Relaxed structures from a DFT study of W substituting for Si at the Σ11 (113)[1-10] symmetric tilt grain boundary in fluorite CoSi2

They can include metastable forms and reference structures, such as a clean host or a free molecule. Learned potentials proposed many of the starting structures, and made any amorphous part.

A slab (Co60Si119W, net moment 2.2 μB), relaxed in r2SCAN with the first 26 atoms held:
180
Lattice="9.3966 6.233 0 -5.638 6.233 0 0 0 36.9" pbc="T T F"
Si 1.898 6.158 16.86
Si 3.777 12.391 16.86
Si -1.894 6.297 16.988
Si 5.623 6.297 16.988
Co -0.006 2.196 17.152
Co 1.874 8.429 17.152
Si -3.769 4.502 17.34
Si 3.748 4.502 17.34
Si -0.004 4.662 17.339
Si 1.875 10.895 17.339
Co -3.834 6.801 18.39
Co 3.683 6.801 18.39
Co 0.057 6.857 18.439
Co 7.574 6.857 18.439
Si -1.757 2.994 18.504
Si 1.75 2.966 18.503
Si 0.123 9.226 18.504
Si 3.63 9.199 18.503
Si -3.775 4.689 19.567
Si 3.742 4.689 19.567
Si 0.009 4.753 19.599
Si 1.889 10.986 19.599
Si -1.894 6.41 19.857
Si 5.624 6.41 19.857
Si 0.006 0.122 19.954
Si 1.886 6.355 19.954
Si 1.877 9.351 6.338
Si -0.021 3.257 6.484
Co 7.569 5.583 6.676
Co 0.035 5.516 6.809
Si 1.763 1.707 7.246
Si 0.101 7.823 7.183
Si 3.678 7.93 7.227
Si 7.605 7.886 7.21
Si 1.9 6.114 7.943
Si -5.57 6.204 7.936
Si 5.661 6.171 7.917
Si -1.778 6.116 7.951
Co -1.907 8.351 8.244
Co 5.621 8.388 8.271
Co 1.894 8.362 8.515
Co -0.01 2.195 8.578
W 1.889 10.669 8.64
Si -3.762 4.395 8.719
Si 3.708 4.381 8.679
Si 0.024 4.443 8.773
Si -1.941 2.707 9.595
Si 1.925 2.718 9.617
Si -0.053 8.939 9.554
Si 3.792 8.962 9.611
Co -1.903 5.002 9.91
Co 5.591 5.013 9.879
Co 3.775 11.244 9.932
Co 1.895 4.981 9.974
Si -1.889 7.273 10.325
Si 5.616 7.28 10.337
Si 1.874 7.223 10.438
Si 0.008 1.007 10.461
Si -0.016 5.574 11.127
Si 7.49 5.571 11.119
Si -3.75 5.562 11.164
Si 3.759 5.564 11.172
Co 1.914 1.587 11.619
Co -0.036 7.828 11.587
Co 3.775 7.831 11.615
Co 7.48 7.814 11.604
Si 5.608 3.881 11.94
Si -1.9 3.87 11.954
Si 1.894 3.865 11.976
Si 3.772 10.117 11.962
Si -0.008 2.158 12.792
Si -1.874 8.395 12.834
Si 1.861 8.396 12.784
Si 5.635 8.394 12.834
Co -0.008 4.461 13.114
Co 1.866 10.702 13.109
Co -3.758 4.45 13.182
Co 3.755 4.45 13.186
Si -3.766 6.71 13.622
Si -0.001 6.717 13.603
Si 3.752 6.713 13.615
Si 7.516 6.716 13.619
Si -1.871 5.025 14.348
Si 1.861 5.029 14.339
Si 5.639 5.023 14.348
Si 3.742 11.257 14.339
Co -0.006 1.045 14.873
Co -1.879 7.26 14.886
Co 1.871 7.281 14.87
Co 5.637 7.26 14.887
Si 3.761 3.312 15.14
Si -0.01 3.354 15.061
Si 5.641 9.546 15.137
Si 1.869 9.59 15.058
Si 1.946 1.595 16.057
Si -0.079 7.85 16.068
Si 3.821 7.828 16.051
Si 7.436 7.849 16.075
Co -1.856 3.928 16.4
Co 1.844 3.881 16.381
Co 5.661 3.928 16.401
Co 3.724 10.113 16.382
Co 1.869 4.016 20.518
Co -1.876 4.079 20.499
Co 5.641 4.079 20.499
Co 3.748 10.249 20.518
Si 1.878 1.738 20.759
Si -0.006 8 20.757
Si 3.758 7.971 20.759
Si 7.511 8 20.758
Si -0.013 3.453 21.746
Si 3.764 3.459 21.744
Si 1.866 9.686 21.746
Si 5.643 9.693 21.745
Co -0.004 1.18 21.95
Co -1.881 7.415 21.931
Co 1.876 7.413 21.95
Co 5.636 7.415 21.93
Si -1.888 5.171 22.521
Si 1.877 5.164 22.509
Si 5.63 5.171 22.52
Si 3.756 11.397 22.509
Si -3.758 6.849 23.203
Si 3.76 6.849 23.203
Si -0.007 6.862 23.221
Si 7.511 6.862 23.221
Co -3.765 4.594 23.724
Co -0.001 4.602 23.704
Co 3.752 4.593 23.724
Co 1.878 10.835 23.704
Si -0.01 2.302 24.013
Si -1.891 8.521 24.03
Si 1.87 8.535 24.013
Si 5.626 8.521 24.03
Si -1.874 4.028 24.89
Si 1.869 4.01 24.887
Si 5.643 4.028 24.89
Si 3.748 10.243 24.887
Co 1.844 1.705 25.224
Co 3.723 7.938 25.225
Co 0.012 7.976 25.238
Co 7.529 7.976 25.239
Si -3.77 5.706 25.711
Si 0.033 5.729 25.675
Si 3.747 5.706 25.711
Si 7.55 5.729 25.675
Si -1.886 7.408 26.418
Si 5.631 7.408 26.418
Si -0.024 1.167 26.505
Si 1.855 7.401 26.505
Co 1.841 5.126 26.946
Co -1.815 5.177 26.904
Co 5.702 5.177 26.904
Co 3.721 11.359 26.947
Si 1.809 2.825 27.175
Si -1.876 2.876 27.232
Si 0.004 9.109 27.232
Si 3.688 9.058 27.176
Si -3.681 4.613 28.012
Si 3.836 4.613 28.012
Si -0.068 4.551 28.168
Si 1.812 10.785 28.167
Co -1.944 8.6 28.338
Co 5.573 8.599 28.338
Co -0.043 2.3 28.575
Co 1.837 8.533 28.576
Si 0.01 0.061 28.933
Si -1.862 6.332 28.938
Si 1.89 6.294 28.933
Si 5.656 6.331 28.938
Co 1.913 3.968 29.229
Co 3.792 10.201 29.23
Si -0.124 8.048 29.569
Si 7.394 8.047 29.569
Si 1.911 1.695 29.651
Si 3.791 7.928 29.65
Co -3.762 5.688 29.964
Co 3.756 5.688 29.964
Si 3.923 3.506 30.415
Si 5.802 9.739 30.415

A slab (Co60Si119W, net moment 1.2 μB), relaxed in r2SCAN with the first 26 atoms held:
180
Lattice="9.3966 6.233 0 -5.638 6.233 0 0 0 36.9" pbc="T T F"
Si 1.898 6.158 16.86
Si 3.777 12.391 16.86
Si -1.894 6.297 16.988
Si 5.623 6.297 16.988
Co -0.006 2.196 17.152
Co 1.874 8.429 17.152
Si -3.769 4.502 17.34
Si 3.748 4.502 17.34
Si -0.004 4.662 17.339
Si 1.875 10.895 17.339
Co -3.834 6.801 18.39
Co 3.683 6.801 18.39
Co 0.057 6.857 18.439
Co 7.574 6.857 18.439
Si -1.757 2.994 18.504
Si 1.75 2.966 18.503
Si 0.123 9.226 18.504
Si 3.63 9.199 18.503
Si -3.775 4.689 19.567
Si 3.742 4.689 19.567
Si 0.009 4.753 19.599
Si 1.889 10.986 19.599
Si -1.894 6.41 19.857
Si 5.624 6.41 19.857
Si 0.006 0.122 19.954
Si 1.886 6.355 19.954
Si -0.163 3.336 6.479
Si 1.908 9.483 6.502
Co 7.612 5.517 6.823
Co -0.098 5.581 6.845
Si 1.801 1.938 7.209
Si 7.558 7.817 7.221
Si 0.119 7.904 7.173
Si 3.697 7.866 7.343
Si 5.687 6.124 7.85
Si 1.81 6.171 7.942
Si -1.924 6.074 7.989
Si 3.77 12.364 8.002
Co -1.891 8.379 8.2
Co 5.638 8.381 8.316
Co -0.003 2.14 8.5
W 3.751 4.514 8.475
Co 1.892 8.391 8.576
Si -3.777 4.406 8.692
Si -0.034 4.427 8.783
Si 1.905 10.659 8.787
Si -0.072 8.953 9.538
Si -1.919 2.716 9.597
Si 1.919 2.72 9.587
Si 3.803 8.951 9.637
Co 1.9 4.974 9.92
Co 5.581 4.985 9.885
Co -1.921 4.994 9.969
Co 3.788 11.226 9.986
Si -1.887 7.27 10.315
Si 5.64 7.26 10.347
Si -0.009 1.005 10.434
Si 1.88 7.217 10.464
Si -0.013 5.566 11.132
Si 3.755 5.553 11.127
Si 7.491 5.56 11.119
Si -3.759 5.567 11.191
Co 1.905 1.605 11.591
Co -0.036 7.837 11.574
Co 3.781 7.806 11.627
Co 7.495 7.809 11.606
Si 5.634 3.885 11.948
Si -1.894 3.855 11.976
Si 1.872 3.885 11.965
Si 3.766 10.092 11.985
Si -0.003 2.158 12.793
Si -1.883 8.396 12.819
Si 1.868 8.392 12.792
Si 5.641 8.39 12.831
Co -0.01 4.463 13.128
Co 1.875 10.694 13.125
Co -3.76 4.447 13.189
Co 3.756 4.456 13.154
Si -3.764 6.717 13.606
Si 0 6.717 13.597
Si 3.752 6.711 13.628
Si 7.518 6.71 13.617
Si 1.867 5.023 14.34
Si 5.64 5.021 14.343
Si 3.747 11.258 14.346
Si -1.877 5.028 14.352
Co -0.001 1.045 14.871
Co -1.878 7.266 14.875
Co 1.869 7.277 14.871
Co 5.637 7.257 14.887
Si 3.762 3.32 15.127
Si -0.01 3.352 15.066
Si 5.642 9.541 15.142
Si 1.868 9.585 15.064
Si 1.947 1.595 16.052
Si 3.823 7.826 16.057
Si 7.439 7.847 16.073
Si -0.083 7.851 16.071
Co -1.857 3.929 16.401
Co 1.847 3.878 16.381
Co 5.66 3.929 16.399
Co 3.725 10.111 16.384
Co 1.869 4.016 20.518
Co -1.876 4.079 20.5
Co 5.641 4.078 20.499
Co 3.748 10.249 20.518
Si 1.879 1.738 20.759
Si -0.006 8 20.758
Si 3.758 7.971 20.759
Si 7.512 8 20.758
Si -0.013 3.453 21.746
Si 3.764 3.459 21.745
Si 1.866 9.686 21.746
Si 5.644 9.692 21.745
Co -0.004 1.18 21.95
Co -1.881 7.415 21.93
Co 1.876 7.413 21.95
Co 5.636 7.415 21.93
Si -1.888 5.171 22.521
Si 1.877 5.164 22.509
Si 5.63 5.171 22.52
Si 3.756 11.397 22.509
Si -3.758 6.849 23.203
Si 3.76 6.849 23.203
Si -0.006 6.862 23.221
Si 7.511 6.862 23.221
Co -3.765 4.593 23.725
Co -0.001 4.602 23.704
Co 3.752 4.593 23.724
Co 1.878 10.835 23.704
Si -0.01 2.302 24.013
Si -1.891 8.521 24.03
Si 1.87 8.535 24.013
Si 5.626 8.521 24.03
Si -1.874 4.028 24.89
Si 1.869 4.01 24.887
Si 5.643 4.028 24.89
Si 3.748 10.243 24.887
Co 1.844 1.705 25.225
Co 3.723 7.938 25.224
Co 0.012 7.976 25.238
Co 7.529 7.976 25.238
Si -3.77 5.706 25.711
Si 0.033 5.729 25.675
Si 3.747 5.705 25.711
Si 7.55 5.729 25.675
Si -1.886 7.408 26.418
Si 5.631 7.408 26.418
Si -0.024 1.167 26.505
Si 1.855 7.4 26.505
Co 1.842 5.126 26.947
Co -1.815 5.177 26.904
Co 5.702 5.177 26.904
Co 3.721 11.359 26.946
Si 1.808 2.825 27.176
Si -1.876 2.876 27.232
Si 0.004 9.109 27.232
Si 3.688 9.058 27.176
Si -3.681 4.613 28.012
Si 3.836 4.613 28.012
Si -0.068 4.551 28.167
Si 1.812 10.784 28.167
Co -1.944 8.6 28.338
Co 5.573 8.6 28.337
Co -0.043 2.3 28.575
Co 1.837 8.533 28.575
Si 0.01 0.061 28.933
Si -1.862 6.331 28.938
Si 1.89 6.294 28.933
Si 5.656 6.332 28.938
Co 1.913 3.968 29.23
Co 3.792 10.201 29.23
Si -0.124 8.047 29.569
Si 7.393 8.047 29.569
Si 1.911 1.695 29.65
Si 3.79 7.928 29.65
Co -3.762 5.688 29.964
Co 3.756 5.688 29.964
Si 3.923 3.506 30.415
Si 5.802 9.738 30.415

A slab (Co60Si119W), relaxed in r2SCAN with the first 26 atoms held:
180
Lattice="9.3966 6.233 0 -5.638 6.233 0 0 0 36.9" pbc="T T F"
Si 1.898 6.158 16.86
Si 3.777 12.391 16.86
Si -1.894 6.297 16.988
Si 5.623 6.297 16.988
Co -0.006 2.196 17.152
Co 1.874 8.429 17.152
Si -3.769 4.502 17.34
Si 3.748 4.502 17.34
Si -0.004 4.662 17.339
Si 1.875 10.895 17.339
Co -3.834 6.801 18.39
Co 3.683 6.801 18.39
Co 0.057 6.857 18.439
Co 7.574 6.857 18.439
Si -1.757 2.994 18.504
Si 1.75 2.966 18.503
Si 0.123 9.226 18.504
Si 3.63 9.199 18.503
Si -3.775 4.689 19.567
Si 3.742 4.689 19.567
Si 0.009 4.753 19.599
Si 1.889 10.986 19.599
Si -1.894 6.41 19.857
Si 5.624 6.41 19.857
Si 0.006 0.122 19.954
Si 1.886 6.355 19.954
Si -0.395 3.445 6.516
Si 1.756 9.523 6.475
Co 7.364 5.536 6.787
Co 0.091 5.563 6.813
Si 7.508 7.87 7.147
Si 3.619 8.006 7.242
Si 0.074 7.896 7.251
Si -1.767 6.124 7.694
Si 9.197 6.158 7.751
Si 1.955 6.207 7.896
Si 5.568 6.06 7.984
Co 5.583 8.315 8.247
Co 0.006 2.201 8.385
Co -1.859 8.4 8.391
Co 1.873 8.451 8.572
Si -3.754 4.242 8.653
Si 3.789 4.425 8.71
Si 0.006 4.475 8.774
Si 1.867 10.695 8.771
W -3.777 6.697 8.942
Si -1.909 2.717 9.528
Si 1.886 2.885 9.535
Si -0.043 8.974 9.621
Si 3.784 8.975 9.625
Co -1.904 5.007 9.927
Co 1.916 5.06 9.925
Co 3.784 11.259 9.933
Co 5.618 5.004 9.993
Si 5.62 7.274 10.331
Si -1.776 7.283 10.434
Si -0.106 1.055 10.451
Si 1.881 7.27 10.45
Si 0.003 5.57 11.123
Si 7.512 5.562 11.136
Si -3.757 5.528 11.246
Si 3.762 5.584 11.185
Co 1.879 1.583 11.523
Co 0.002 7.825 11.645
Co 3.782 7.837 11.621
Co 7.479 7.846 11.575
Si -1.879 3.882 11.944
Si 1.888 3.877 11.94
Si 5.628 3.868 11.994
Si 3.755 10.116 11.953
Si -0.001 2.167 12.781
Si -1.9 8.394 12.814
Si 1.891 8.398 12.816
Si 5.64 8.389 12.828
Co 0.005 4.46 13.109
Co 1.883 10.706 13.13
Co -3.76 4.443 13.183
Co 3.745 4.443 13.176
Si -3.766 6.729 13.591
Si 0.008 6.707 13.634
Si 3.755 6.712 13.619
Si 7.514 6.727 13.599
Si -1.867 5.02 14.345
Si 1.866 5.025 14.345
Si 5.64 5.025 14.35
Si 3.748 11.264 14.35
Co 0.003 1.054 14.859
Co -1.89 7.262 14.87
Co 1.878 7.276 14.883
Co 5.639 7.261 14.884
Si 3.758 3.312 15.137
Si -0.008 3.359 15.061
Si 5.643 9.543 15.139
Si 1.871 9.589 15.068
Si 1.945 1.594 16.06
Si -0.086 7.848 16.073
Si 3.829 7.827 16.063
Si 7.441 7.85 16.068
Co -1.857 3.93 16.397
Co 1.846 3.879 16.384
Co 5.659 3.926 16.399
Co 3.726 10.112 16.383
Co 1.869 4.016 20.518
Co -1.877 4.078 20.499
Co 5.641 4.079 20.499
Co 3.748 10.248 20.518
Si 1.878 1.737 20.758
Si -0.006 8 20.758
Si 3.757 7.97 20.759
Si 7.512 7.999 20.757
Si -0.013 3.453 21.745
Si 3.764 3.46 21.744
Si 1.866 9.686 21.745
Si 5.643 9.693 21.745
Co -0.004 1.18 21.95
Co -1.881 7.415 21.93
Co 1.875 7.413 21.95
Co 5.636 7.415 21.93
Si -1.888 5.171 22.52
Si 1.877 5.164 22.509
Si 5.63 5.171 22.52
Si 3.756 11.397 22.509
Si -3.758 6.849 23.203
Si 3.759 6.849 23.203
Si -0.007 6.862 23.221
Si 7.51 6.862 23.22
Co -3.765 4.594 23.724
Co -0.002 4.602 23.703
Co 3.753 4.594 23.724
Co 1.878 10.835 23.704
Si -0.01 2.302 24.013
Si -1.892 8.522 24.029
Si 1.869 8.535 24.013
Si 5.626 8.522 24.029
Si -1.875 4.028 24.89
Si 1.868 4.01 24.886
Si 5.643 4.028 24.89
Si 3.748 10.243 24.887
Co 1.844 1.705 25.225
Co 3.723 7.938 25.225
Co 0.011 7.976 25.238
Co 7.528 7.976 25.238
Si -3.77 5.706 25.711
Si 0.032 5.729 25.674
Si 3.747 5.706 25.711
Si 7.55 5.729 25.675
Si -1.886 7.408 26.418
Si 5.631 7.408 26.418
Si -0.025 1.167 26.504
Si 1.855 7.4 26.505
Co 1.841 5.126 26.945
Co -1.815 5.177 26.904
Co 5.702 5.177 26.904
Co 3.721 11.359 26.945
Si 1.808 2.824 27.177
Si -1.876 2.875 27.232
Si 0.004 9.108 27.232
Si 3.687 9.057 27.177
Si -3.681 4.614 28.015
Si 3.836 4.614 28.015
Si -0.068 4.55 28.167
Si 1.812 10.783 28.167
Co -1.944 8.599 28.337
Co 5.573 8.599 28.337
Co -0.043 2.297 28.575
Co 1.836 8.53 28.575
Si 0.011 0.06 28.933
Si -1.862 6.332 28.939
Si 1.891 6.293 28.933
Si 5.655 6.331 28.939
Co 1.912 3.968 29.231
Co 3.792 10.201 29.231
Si -0.124 8.046 29.567
Si 7.393 8.045 29.568
Si 1.911 1.696 29.654
Si 3.791 7.929 29.654
Co -3.761 5.688 29.97
Co 3.757 5.688 29.97
Si 3.922 3.504 30.416
Si 5.802 9.737 30.416

A slab (Co60Si119W), relaxed in r2SCAN with the first 26 atoms held:
180
Lattice="9.3966 6.233 0 -5.638 6.233 0 0 0 36.9" pbc="T T F"
Si 1.898 6.158 16.86
Si 3.777 12.391 16.86
Si -1.894 6.297 16.988
Si 5.623 6.297 16.988
Co -0.006 2.196 17.152
Co 1.874 8.429 17.152
Si -3.769 4.502 17.34
Si 3.748 4.502 17.34
Si -0.004 4.662 17.339
Si 1.875 10.895 17.339
Co -3.834 6.801 18.39
Co 3.683 6.801 18.39
Co 0.057 6.857 18.439
Co 7.574 6.857 18.439
Si -1.757 2.994 18.504
Si 1.75 2.966 18.503
Si 0.123 9.226 18.504
Si 3.63 9.199 18.503
Si -3.775 4.689 19.567
Si 3.742 4.689 19.567
Si 0.009 4.753 19.599
Si 1.889 10.986 19.599
Si -1.894 6.41 19.857
Si 5.624 6.41 19.857
Si 0.006 0.122 19.954
Si 1.886 6.355 19.954
Si -0.163 3.338 6.479
Si 1.909 9.484 6.502
Co 7.612 5.518 6.823
Co -0.098 5.584 6.846
Si 1.803 1.943 7.208
Si 7.559 7.818 7.221
Si 0.12 7.906 7.173
Si 3.698 7.868 7.343
Si 5.687 6.125 7.851
Si 1.811 6.172 7.942
Si -1.925 6.075 7.989
Si 3.769 12.365 8.002
Co -1.89 8.38 8.2
Co 5.639 8.382 8.316
Co -0.002 2.141 8.499
W 3.751 4.515 8.476
Co 1.893 8.392 8.576
Si -3.777 4.408 8.692
Si -0.034 4.429 8.783
Si 1.905 10.66 8.787
Si -0.071 8.953 9.539
Si -1.918 2.717 9.597
Si 1.92 2.721 9.587
Si 3.804 8.953 9.637
Co 1.9 4.975 9.92
Co 5.581 4.986 9.885
Co -1.921 4.995 9.97
Co 3.788 11.227 9.987
Si -1.886 7.271 10.315
Si 5.64 7.261 10.347
Si -0.008 1.006 10.434
Si 1.88 7.218 10.464
Si -0.012 5.567 11.132
Si 3.756 5.554 11.128
Si 7.492 5.561 11.12
Si -3.759 5.568 11.191
Co 1.905 1.606 11.591
Co -0.035 7.838 11.575
Co 3.781 7.807 11.627
Co 7.495 7.81 11.606
Si 5.635 3.886 11.948
Si -1.894 3.856 11.976
Si 1.872 3.886 11.965
Si 3.766 10.093 11.985
Si -0.002 2.159 12.794
Si -1.882 8.397 12.819
Si 1.868 8.392 12.793
Si 5.642 8.391 12.831
Co -0.009 4.463 13.128
Co 1.875 10.695 13.125
Co -3.76 4.447 13.19
Co 3.756 4.457 13.154
Si -3.764 6.717 13.606
Si 0.001 6.718 13.597
Si 3.752 6.711 13.628
Si 7.518 6.71 13.617
Si 1.867 5.024 14.34
Si 5.64 5.021 14.343
Si 3.747 11.259 14.347
Si -1.877 5.028 14.352
Co -0.001 1.045 14.872
Co -1.878 7.266 14.875
Co 1.869 7.278 14.871
Co 5.637 7.257 14.887
Si 3.762 3.32 15.127
Si -0.01 3.352 15.066
Si 5.642 9.541 15.142
Si 1.868 9.586 15.065
Si 1.947 1.595 16.052
Si 3.823 7.827 16.057
Si 7.439 7.847 16.073
Si -0.082 7.851 16.072
Co -1.857 3.929 16.401
Co 1.847 3.878 16.381
Co 5.66 3.929 16.399
Co 3.725 10.111 16.384
Co 1.869 4.016 20.518
Co -1.876 4.079 20.5
Co 5.641 4.078 20.499
Co 3.748 10.249 20.518
Si 1.878 1.738 20.759
Si -0.006 8 20.758
Si 3.758 7.971 20.759
Si 7.511 8 20.758
Si -0.013 3.453 21.746
Si 3.764 3.46 21.745
Si 1.866 9.686 21.746
Si 5.644 9.693 21.745
Co -0.004 1.18 21.95
Co -1.882 7.415 21.93
Co 1.876 7.413 21.95
Co 5.636 7.415 21.93
Si -1.888 5.171 22.521
Si 1.877 5.164 22.51
Si 5.63 5.171 22.52
Si 3.756 11.397 22.51
Si -3.758 6.849 23.203
Si 3.76 6.849 23.203
Si -0.007 6.862 23.221
Si 7.511 6.862 23.221
Co -3.765 4.594 23.724
Co -0.002 4.602 23.704
Co 3.753 4.594 23.724
Co 1.878 10.835 23.704
Si -0.01 2.302 24.013
Si -1.891 8.522 24.03
Si 1.869 8.535 24.013
Si 5.626 8.522 24.03
Si -1.875 4.028 24.89
Si 1.869 4.01 24.887
Si 5.643 4.028 24.89
Si 3.748 10.243 24.887
Co 1.844 1.705 25.225
Co 3.723 7.938 25.225
Co 0.012 7.976 25.238
Co 7.529 7.976 25.238
Si -3.77 5.705 25.712
Si 0.033 5.729 25.675
Si 3.747 5.705 25.712
Si 7.55 5.729 25.675
Si -1.886 7.408 26.418
Si 5.631 7.408 26.418
Si -0.024 1.167 26.505
Si 1.855 7.4 26.505
Co 1.842 5.126 26.945
Co -1.815 5.177 26.905
Co 5.702 5.177 26.905
Co 3.722 11.359 26.945
Si 1.807 2.824 27.177
Si -1.876 2.875 27.232
Si 0.004 9.108 27.232
Si 3.686 9.057 27.177
Si -3.681 4.614 28.016
Si 3.836 4.614 28.016
Si -0.068 4.55 28.166
Si 1.812 10.783 28.166
Co -1.944 8.6 28.337
Co 5.573 8.6 28.337
Co -0.043 2.297 28.575
Co 1.836 8.53 28.575
Si 0.014 0.06 28.932
Si -1.862 6.332 28.939
Si 1.893 6.293 28.933
Si 5.655 6.333 28.939
Co 1.912 3.969 29.231
Co 3.791 10.202 29.231
Si -0.124 8.046 29.568
Si 7.393 8.046 29.568
Si 1.913 1.697 29.657
Si 3.792 7.93 29.657
Co -3.759 5.688 29.97
Co 3.758 5.689 29.97
Si 3.921 3.503 30.417
Si 5.8 9.736 30.417
